Relaxed crystal structures

CoO2 (Pnnm), relaxed in r2SCAN:
{"group": "Pnnm", "cell": {"a": 4.116, "b": 4.349, "c": 2.829}, "sites": [["Co", "2a", 0, 0, 0], ["O", "4g", 0.2747, 0.3318, 0]]}

LaO2 (I4/mmm), relaxed in r2SCAN:
{"group": "I4/mmm", "cell": {"a": 4.279, "c": 5.203}, "sites": [["La", "2a", 0, 0, 0], ["O", "4d", 0, 0.5, 0.25]]}

CmO2 (Fm-3m), relaxed in r2SCAN:
{"group": "Fm-3m", "cell": {"a": 5.42}, "sites": [["Cm", "4a", 0, 0, 0], ["O", "8c", 0.25, 0.25, 0.25]]}

CoO2 (Pbcn), relaxed in r2SCAN:
{"group": "Pbcn", "cell": {"a": 4.051, "b": 5.225, "c": 4.744}, "sites": [["Co", "4c", 0, 0.1402, 0.25], ["O", "8d", 0.2565, 0.3888, 0.4212]]}
